Relaxed structures from a DFT study of the surface groups on GaN(0001), with NH2 on three in four of the top Ga atoms and NH3 on the rest

They can include metastable forms, forms that only their symmetry keeps from distorting, and reference structures, such as a clean host or a free molecule. Many lattices were held, and may come from another functional. Learned potentials proposed many of the starting structures, and made any amorphous part.

A slab (48 Ga, 36 H and 60 N atoms), relaxed in r2SCAN+rVV10 with the first 57 atoms held:
144
Lattice="11.0056 0 0 -5.5028 9.5311 0 0 0 22" pbc="T T F"
H 1.828 0.011 4.75
H -0.904 1.588 4.75
H 1.828 3.165 4.75
H 7.331 3.188 4.75
H 4.598 4.766 4.75
H 7.33 6.342 4.75
H 1.828 6.365 4.75
H -0.904 7.942 4.75
H 1.828 9.52 4.75
N 4.586 1.588 5.704
N -0.917 4.766 5.704
N 4.586 7.943 5.704
N 7.339 0.003 5.77
N 10.085 1.588 5.77
N 1.836 3.18 5.77
N 7.339 3.174 5.77
N 4.582 4.766 5.77
N -3.667 6.357 5.77
N 1.836 6.351 5.77
N -0.921 7.942 5.77
N -3.667 9.528 5.77
Ga 3.708 0.068 6.353
Ga 0.917 1.588 6.39
Ga 6.342 1.589 6.354
Ga 3.708 3.109 6.354
Ga -1.795 3.245 6.354
Ga 0.839 4.766 6.354
Ga 6.42 4.766 6.39
Ga -1.795 6.286 6.353
Ga 3.708 6.422 6.354
Ga 0.917 7.943 6.39
Ga 6.342 7.943 6.353
Ga 3.708 9.463 6.354
N 3.668 0 8.31
N 9.171 0 8.31
N 0.917 1.589 8.31
N 6.42 1.589 8.31
N -1.834 3.177 8.31
N 3.669 3.177 8.31
N 0.917 4.766 8.31
N 6.42 4.766 8.31
N -1.834 6.354 8.31
N 3.669 6.354 8.31
N -4.586 7.943 8.31
N 0.917 7.943 8.31
Ga 1.834 0 8.948
Ga 7.337 0 8.948
Ga -0.917 1.589 8.948
Ga 4.586 1.589 8.948
Ga 1.834 3.177 8.948
Ga 7.337 3.177 8.948
Ga -0.917 4.766 8.948
Ga 4.586 4.766 8.948
Ga -3.668 6.354 8.948
Ga 1.834 6.354 8.948
Ga -0.917 7.943 8.948
Ga 4.586 7.943 8.948
N 1.836 0.004 10.897
N -0.912 1.585 10.89
N 4.586 1.587 10.899
N 1.83 3.172 10.889
N 7.337 3.184 10.89
N -0.92 4.766 10.899
N 4.592 4.765 10.889
N 1.832 6.361 10.889
N 7.333 6.354 10.897
N -0.915 7.94 10.897
N 4.587 7.945 10.899
N 1.829 9.529 10.89
Ga 9.163 0.005 11.538
Ga 6.428 1.594 11.538
Ga 3.665 3.182 11.533
Ga 9.171 3.168 11.538
Ga 0.923 4.767 11.532
Ga 3.667 6.349 11.532
Ga -1.841 6.356 11.547
Ga -4.581 7.948 11.547
Ga -1.832 9.525 11.547
Ga 0.917 1.588 11.56
Ga 6.421 4.766 11.56
Ga 0.916 7.944 11.56
N 9.155 0.005 13.483
N 0.918 1.587 13.502
N 6.432 1.601 13.483
N 3.662 3.185 13.474
N 9.175 3.161 13.482
N 0.927 4.769 13.473
N 6.422 4.768 13.502
N 3.665 6.345 13.473
N -1.847 6.351 13.504
N 0.915 7.944 13.502
N -4.583 7.956 13.504
N -1.825 9.523 13.504
Ga 4.592 1.602 14.049
Ga -0.909 4.755 14.049
Ga 4.572 7.942 14.049
Ga 1.846 0.016 14.167
Ga 7.322 0.004 14.162
Ga 10.094 1.574 14.162
Ga 1.831 3.181 14.155
Ga 7.347 3.19 14.162
Ga 4.585 4.762 14.155
Ga 1.838 6.356 14.155
Ga 7.318 6.357 14.167
Ga -0.909 7.925 14.167
N 4.645 1.699 16.043
N -0.853 4.662 16.043
N 4.462 7.939 16.043
N 7.179 0.074 16.08
N 1.987 0.167 16.074
N 10.104 1.416 16.08
N 1.731 3.198 16.072
N 7.48 3.279 16.08
N 4.619 4.667 16.072
N 1.903 6.434 16.072
N 7.117 6.406 16.074
N -0.85 7.728 16.074
H 4.692 2.706 16.303
H -0.004 4.119 16.304
H 3.567 7.475 16.303
H 5.487 1.182 16.355
H 3.785 1.287 16.416
H -0.067 1.87 16.444
H 1.843 2.218 16.351
H 6.67 3.777 16.444
H -1.721 4.191 16.355
H 5.412 5.254 16.352
H -0.78 5.613 16.415
H 0.999 6.826 16.352
H 5.249 7.4 16.415
H 1.653 8.655 16.444
H 4.488 8.926 16.355
H 8.042 0.449 16.469
H 9.348 1.977 16.469
H 7.372 2.345 16.47
H 2.556 3.646 16.466
H 3.819 5.157 16.465
H 1.879 5.496 16.465
H -3.657 7.311 16.468
H -1.748 7.48 16.472
H -2.85 9.047 16.473
H 1.118 0.09 16.593
H 7.621 5.695 16.594
H -0.48 8.519 16.592

A slab (48 Ga, 36 H and 60 N atoms), relaxed in rev-vdW-DF2 with the first 57 atoms held:
144
Lattice="11.0056 0 0 -5.5028 9.5311 0 0 0 22" pbc="T T F"
H 1.828 0.011 4.75
H -0.904 1.588 4.75
H 1.828 3.165 4.75
H 7.331 3.188 4.75
H 4.598 4.766 4.75
H 7.33 6.342 4.75
H 1.828 6.365 4.75
H -0.904 7.942 4.75
H 1.828 9.52 4.75
N 4.586 1.588 5.704
N -0.917 4.766 5.704
N 4.586 7.943 5.704
N 7.339 0.003 5.77
N 10.085 1.588 5.77
N 1.836 3.18 5.77
N 7.339 3.174 5.77
N 4.582 4.766 5.77
N -3.667 6.357 5.77
N 1.836 6.351 5.77
N -0.921 7.942 5.77
N -3.667 9.528 5.77
Ga 3.708 0.068 6.353
Ga 0.917 1.588 6.39
Ga 6.342 1.589 6.354
Ga 3.708 3.109 6.354
Ga -1.795 3.245 6.354
Ga 0.839 4.766 6.354
Ga 6.42 4.766 6.39
Ga -1.795 6.286 6.353
Ga 3.708 6.422 6.354
Ga 0.917 7.943 6.39
Ga 6.342 7.943 6.353
Ga 3.708 9.463 6.354
N 3.668 0 8.31
N 9.171 0 8.31
N 0.917 1.589 8.31
N 6.42 1.589 8.31
N -1.834 3.177 8.31
N 3.669 3.177 8.31
N 0.917 4.766 8.31
N 6.42 4.766 8.31
N -1.834 6.354 8.31
N 3.669 6.354 8.31
N -4.586 7.943 8.31
N 0.917 7.943 8.31
Ga 1.834 0 8.948
Ga 7.337 0 8.948
Ga -0.917 1.589 8.948
Ga 4.586 1.589 8.948
Ga 1.834 3.177 8.948
Ga 7.337 3.177 8.948
Ga -0.917 4.766 8.948
Ga 4.586 4.766 8.948
Ga -3.668 6.354 8.948
Ga 1.834 6.354 8.948
Ga -0.917 7.943 8.948
Ga 4.586 7.943 8.948
N 1.836 0.004 10.91
N -0.912 1.586 10.903
N 4.586 1.587 10.912
N 1.83 3.172 10.902
N 7.337 3.183 10.903
N -0.919 4.766 10.912
N 4.592 4.765 10.902
N 1.832 6.361 10.902
N 7.333 6.354 10.91
N -0.915 7.94 10.91
N 4.587 7.944 10.912
N 1.829 9.528 10.903
Ga 9.164 0.005 11.564
Ga 0.917 1.588 11.586
Ga 6.427 1.593 11.564
Ga 3.665 3.182 11.559
Ga 9.171 3.169 11.564
Ga 0.923 4.767 11.559
Ga 6.421 4.766 11.586
Ga 3.666 6.349 11.559
Ga -1.84 6.356 11.574
Ga -4.582 7.947 11.574
Ga 0.916 7.944 11.586
Ga -1.833 9.526 11.574
N 9.155 0.007 13.52
N 0.918 1.587 13.541
N 6.434 1.6 13.52
N 3.662 3.186 13.511
N 9.174 3.16 13.52
N 0.928 4.767 13.511
N 6.422 4.768 13.541
N 3.664 6.344 13.511
N -1.846 6.351 13.543
N 0.915 7.944 13.541
N -4.583 7.955 13.543
N -1.825 9.523 13.543
Ga 4.593 1.603 14.099
Ga -0.908 4.753 14.099
Ga 4.57 7.942 14.099
Ga 1.845 0.015 14.219
Ga 7.323 0.003 14.214
Ga 10.093 1.575 14.214
Ga 1.832 3.18 14.206
Ga 7.347 3.189 14.214
Ga 4.584 4.763 14.206
Ga 1.838 6.355 14.206
Ga 7.319 6.357 14.219
Ga -0.91 7.926 14.219
N 7.176 0.079 16.145
N 1.99 0.174 16.139
N 10.101 1.41 16.145
N 4.646 1.698 16.105
N 1.726 3.197 16.135
N 7.486 3.279 16.144
N -0.853 4.661 16.105
N 4.623 4.663 16.135
N 1.905 6.439 16.135
N 7.109 6.405 16.139
N -0.845 7.721 16.139
N 4.461 7.94 16.105
H 5.495 1.174 16.418
H 1.845 2.207 16.413
H 4.693 2.716 16.367
H 0.004 4.111 16.368
H -1.732 4.187 16.418
H 5.42 5.261 16.413
H 0.989 6.83 16.413
H 3.557 7.472 16.368
H 4.491 8.938 16.418
H 8.051 0.452 16.533
H 3.776 1.283 16.478
H -0.062 1.87 16.511
H 9.341 1.982 16.532
H 7.37 2.335 16.534
H 2.557 3.649 16.532
H 6.668 3.78 16.511
H 3.815 5.156 16.531
H 1.882 5.492 16.532
H -0.778 5.623 16.477
H -3.657 7.318 16.534
H 5.257 7.394 16.478
H -1.755 7.476 16.538
H 1.65 8.651 16.511
H -2.844 9.042 16.538
H 1.111 0.091 16.658
H 7.622 5.687 16.659
H -0.476 8.524 16.657

A slab (48 Ga, 36 H and 60 N atoms), relaxed in PBEsol with the first 57 atoms held:
144
Lattice="11.0056 0 0 -5.5028 9.5311 0 0 0 22" pbc="T T F"
H 1.828 0.011 4.75
H -0.904 1.588 4.75
H 1.828 3.165 4.75
H 7.331 3.188 4.75
H 4.598 4.766 4.75
H 7.33 6.342 4.75
H 1.828 6.365 4.75
H -0.904 7.942 4.75
H 1.828 9.52 4.75
N 4.586 1.588 5.704
N -0.917 4.766 5.704
N 4.586 7.943 5.704
N 7.339 0.003 5.77
N 10.085 1.588 5.77
N 1.836 3.18 5.77
N 7.339 3.174 5.77
N 4.582 4.766 5.77
N -3.667 6.357 5.77
N 1.836 6.351 5.77
N -0.921 7.942 5.77
N -3.667 9.528 5.77
Ga 3.708 0.068 6.353
Ga 0.917 1.588 6.39
Ga 6.342 1.589 6.354
Ga 3.708 3.109 6.354
Ga -1.795 3.245 6.354
Ga 0.839 4.766 6.354
Ga 6.42 4.766 6.39
Ga -1.795 6.286 6.353
Ga 3.708 6.422 6.354
Ga 0.917 7.943 6.39
Ga 6.342 7.943 6.353
Ga 3.708 9.463 6.354
N 3.668 0 8.31
N 9.171 0 8.31
N 0.917 1.589 8.31
N 6.42 1.589 8.31
N -1.834 3.177 8.31
N 3.669 3.177 8.31
N 0.917 4.766 8.31
N 6.42 4.766 8.31
N -1.834 6.354 8.31
N 3.669 6.354 8.31
N -4.586 7.943 8.31
N 0.917 7.943 8.31
Ga 1.834 0 8.948
Ga 7.337 0 8.948
Ga -0.917 1.589 8.948
Ga 4.586 1.589 8.948
Ga 1.834 3.177 8.948
Ga 7.337 3.177 8.948
Ga -0.917 4.766 8.948
Ga 4.586 4.766 8.948
Ga -3.668 6.354 8.948
Ga 1.834 6.354 8.948
Ga -0.917 7.943 8.948
Ga 4.586 7.943 8.948
N 1.837 0.004 10.898
N -0.912 1.583 10.89
N 4.586 1.586 10.899
N 1.829 3.172 10.889
N 7.339 3.184 10.89
N -0.919 4.766 10.899
N 4.593 4.763 10.889
N 1.833 6.361 10.889
N 7.332 6.355 10.898
N -0.915 7.938 10.898
N 4.587 7.944 10.899
N 1.827 9.529 10.89
Ga 9.162 0.003 11.537
Ga 6.427 1.595 11.537
Ga 3.663 3.181 11.533
Ga 9.173 3.167 11.537
Ga 0.923 4.768 11.533
Ga 3.668 6.347 11.533
Ga -1.841 6.354 11.549
Ga -4.582 7.949 11.549
Ga -1.831 9.525 11.549
Ga 0.916 1.587 11.56
Ga 6.422 4.766 11.56
Ga 0.916 7.944 11.56
N 9.149 0.003 13.48
N 0.916 1.586 13.502
N 6.433 1.606 13.48
N 3.657 3.183 13.473
N 9.18 3.157 13.48
N 0.929 4.773 13.473
N 6.423 4.766 13.502
N -1.851 6.346 13.507
N 3.669 6.341 13.473
N 0.915 7.945 13.502
N -4.584 7.96 13.507
N -1.819 9.521 13.507
Ga 4.594 1.604 14.052
Ga -0.907 4.75 14.052
Ga 4.568 7.942 14.052
Ga 1.85 0.019 14.167
Ga 7.317 0.008 14.161
Ga 10.092 1.567 14.161
Ga 1.826 3.182 14.153
Ga 7.354 3.19 14.161
Ga 4.585 4.756 14.153
Ga 1.843 6.358 14.153
Ga 7.313 6.359 14.167
Ga -0.909 7.919 14.167
N 4.657 1.709 16.034
N -0.848 4.644 16.034
N 4.446 7.944 16.034
N 7.156 0.096 16.079
N 2.018 0.188 16.074
N 10.096 1.384 16.079
N 1.693 3.186 16.069
N 7.51 3.285 16.079
N 4.649 4.638 16.069
N 7.082 6.419 16.074
N 1.913 6.472 16.069
N -0.846 7.69 16.074
H 5.512 1.175 16.336
H 1.845 2.192 16.334
H 4.71 2.738 16.282
H 0.017 4.083 16.282
H -1.738 4.169 16.335
H 5.434 5.267 16.333
H 0.976 6.837 16.334
H 3.528 7.475 16.282
H 4.48 8.951 16.336
H 3.779 1.297 16.404
H -0.066 1.85 16.442
H 6.685 3.783 16.442
H -0.766 5.61 16.404
H 5.241 7.39 16.404
H 1.635 8.662 16.442
H 8.039 0.463 16.463
H 9.336 1.965 16.463
H 7.387 2.337 16.463
H 2.506 3.66 16.482
H 3.831 5.106 16.482
H 1.917 5.53 16.482
H -3.683 7.34 16.457
H -1.764 7.438 16.458
H -2.808 9.05 16.458
H 1.141 0.097 16.599
H 7.6 5.706 16.6
H -0.486 8.495 16.599
